Relaxed structures from a DFT study of these cases:
- methoxo(methyl)bis(methylcyclopentadienyl)hafnium adsorbed on bare Mo(110)
- the reaction Hf(MeCp)2Me(OMe) → Hf(MeCp)2Me* + OMe* (Hf(MeCp)2Me(OMe) = methoxo(methyl)bis(methylcyclopentadienyl)hafnium) on bare Mo(110)
- the reaction Hf(MeCp)2Me(OMe) → Hf(MeCp)2(OMe)* + Me* (Hf(MeCp)2Me(OMe) = methoxo(methyl)bis(methylcyclopentadienyl)hafnium) on bare Mo(110)

They can include metastable forms and reference structures, such as a clean host or a free molecule. Learned potentials proposed many of the starting structures, and made any amorphous part.

A slab (C14H20HfMo64O), relaxed in r2SCAN+rVV10 with the first 32 atoms held:
100
Lattice="10.8912 0 0 -3.6304 10.2683 0 0 0 30" pbc="T T F"
Mo 0.908 1.284 6
Mo 3.63 1.284 6
Mo 6.353 1.284 6
Mo 9.076 1.284 6
Mo 0 3.851 6
Mo 2.723 3.851 6
Mo 5.446 3.851 6
Mo 8.168 3.851 6
Mo -0.908 6.418 6
Mo 1.815 6.418 6
Mo 4.538 6.418 6
Mo 7.261 6.418 6
Mo -1.815 8.985 6
Mo 0.908 8.985 6
Mo 3.63 8.985 6
Mo 6.353 8.985 6
Mo 0 0 8.223
Mo 2.723 0 8.223
Mo 5.446 0 8.223
Mo 8.168 0 8.223
Mo -0.908 2.567 8.223
Mo 1.815 2.567 8.223
Mo 4.538 2.567 8.223
Mo 7.261 2.567 8.223
Mo -1.815 5.134 8.223
Mo 0.908 5.134 8.223
Mo 3.63 5.134 8.223
Mo 6.353 5.134 8.223
Mo -2.723 7.701 8.223
Mo 0 7.701 8.223
Mo 2.723 7.701 8.223
Mo 5.446 7.701 8.223
Mo 9.063 1.284 10.43
Mo -0.904 6.415 10.445
Mo 1.818 6.43 10.416
Mo 7.261 6.392 10.442
Mo -1.827 8.978 10.44
Mo 3.622 8.995 10.447
Mo 0.916 1.272 10.477
Mo 3.624 1.293 10.453
Mo 6.334 1.296 10.467
Mo 0.022 3.835 10.457
Mo 2.74 3.838 10.467
Mo 5.453 3.848 10.452
Mo 8.186 3.837 10.453
Mo 4.539 6.419 10.453
Mo 0.895 8.995 10.462
Mo 6.352 8.978 10.462
Mo 3.655 5.164 12.539
Mo 7.328 2.548 12.568
Mo -0.885 2.558 12.631
Mo 0.905 5.127 12.599
Mo -1.822 5.16 12.572
Mo 6.388 5.169 12.557
Mo 0.072 7.648 12.562
Mo -2.689 7.699 12.597
Mo 2.727 7.709 12.569
Mo 5.409 7.711 12.571
Mo 7.194 10.23 12.571
Mo 4.509 10.258 12.58
Mo 4.602 2.619 12.728
Mo -0.919 10.25 12.719
Mo 1.73 10.266 12.655
Mo 1.835 2.538 12.759
C -2.562 9.277 14.269
H 0.476 4.916 14.544
H -1.556 9.728 14.605
H -0.533 2.648 14.714
C 0.596 2.699 14.657
C 1.195 4.037 14.666
H -2.544 8.24 14.693
O 4.878 2.91 14.857
H -3.312 9.819 14.87
Hf 3.745 1.271 15.165
H 5.693 4.773 15.178
H 3.583 5.62 15.325
H 2.111 9.02 15.25
H 6.821 3.412 15.367
C 5.79 3.741 15.542
H 7.416 1.137 15.572
C 1.333 1.944 15.687
C 2.106 4.13 15.769
C 1.546 9.625 15.95
H 0.936 1.04 16.134
C 2.868 5.35 16.119
H -0.402 8.552 16.055
H 2.204 6.216 16.208
C 2.138 2.89 16.405
C 0.223 9.365 16.393
C 7.092 0.957 16.605
H 5.574 3.722 16.616
C 5.683 0.47 16.667
H 7.761 0.195 17.014
H 3.423 5.234 17.052
H 7.234 1.871 17.181
C 3.517 0.08 17.346
H 2.647 2.699 17.341
C 4.644 0.936 17.505
H 2.576 0.166 17.87
H 4.716 1.773 18.186

A slab (C14H20HfMo64O), relaxed in r2SCAN+rVV10 with the first 32 atoms held:
100
Lattice="10.8912 0 0 -3.6304 10.2683 0 0 0 30" pbc="T T F"
Mo 0.908 1.284 6
Mo 3.63 1.284 6
Mo 6.353 1.284 6
Mo 9.076 1.284 6
Mo 0 3.851 6
Mo 2.723 3.851 6
Mo 5.446 3.851 6
Mo 8.168 3.851 6
Mo -0.908 6.418 6
Mo 1.815 6.418 6
Mo 4.538 6.418 6
Mo 7.261 6.418 6
Mo -1.815 8.985 6
Mo 0.908 8.985 6
Mo 3.63 8.985 6
Mo 6.353 8.985 6
Mo 0 0 8.223
Mo 2.723 0 8.223
Mo 5.446 0 8.223
Mo 8.168 0 8.223
Mo -0.908 2.567 8.223
Mo 1.815 2.567 8.223
Mo 4.538 2.567 8.223
Mo 7.261 2.567 8.223
Mo -1.815 5.134 8.223
Mo 0.908 5.134 8.223
Mo 3.63 5.134 8.223
Mo 6.353 5.134 8.223
Mo -2.723 7.701 8.223
Mo 0 7.701 8.223
Mo 2.723 7.701 8.223
Mo 5.446 7.701 8.223
Mo 0.892 1.287 10.428
Mo 9.066 1.27 10.437
Mo 0.014 3.819 10.443
Mo 8.18 3.851 10.443
Mo -0.901 6.408 10.45
Mo 1.832 6.424 10.422
Mo 4.535 6.414 10.442
Mo -1.827 8.964 10.434
Mo 0.907 8.976 10.443
Mo 3.614 1.301 10.46
Mo 6.338 1.293 10.453
Mo 2.734 3.844 10.489
Mo 5.454 3.857 10.46
Mo 7.248 6.417 10.468
Mo 3.633 8.983 10.462
Mo 6.354 8.983 10.464
Mo 5.399 0.005 12.632
Mo 8.11 0.064 12.576
Mo -0.887 2.587 12.638
Mo 7.327 2.559 12.572
Mo 3.631 5.145 12.593
Mo 6.394 5.145 12.559
Mo 9.063 5.127 12.604
Mo 0.913 5.211 12.641
Mo -2.674 7.681 12.621
Mo 0.001 7.726 12.591
Mo 2.747 7.734 12.557
Mo 5.437 7.717 12.629
Mo -0.911 10.24 12.583
Mo 7.239 10.206 12.597
Mo 4.635 2.602 12.708
Mo 1.807 2.467 12.824
C 6.96 8.533 14.348
C -0.357 4.176 14.485
C 1.994 4.336 14.533
C 0.217 2.769 14.621
C 0.76 5.128 14.734
H 5.982 8.14 14.73
H 7.027 9.572 14.751
O 4.675 2.828 14.885
C 1.686 2.903 14.902
H 2.932 4.754 14.926
H 7.731 7.952 14.896
Hf 3.477 1.217 15.001
H -1.293 4.42 15.001
H -0.315 2.02 15.206
H 5.44 4.685 15.326
H 6.56 3.326 15.561
H -0.178 6.835 15.634
C 5.516 3.645 15.67
C 0.675 6.171 15.801
H 1.586 6.773 15.801
H 1.311 8.828 15.814
H 1.986 2.643 15.94
H -1.375 8.8 16.028
H 6.786 0.826 16.187
C 0.706 9.555 16.329
C -0.71 9.54 16.444
H 5.216 3.585 16.721
H 0.564 5.721 16.798
C 4.835 0.427 17.006
C 2.537 0.422 17.168
C 6.282 0.768 17.158
H 1.526 0.702 17.429
C 3.719 1.141 17.507
H 6.419 1.717 17.675
H 3.161 10.263 17.738
H 3.761 2.058 18.078
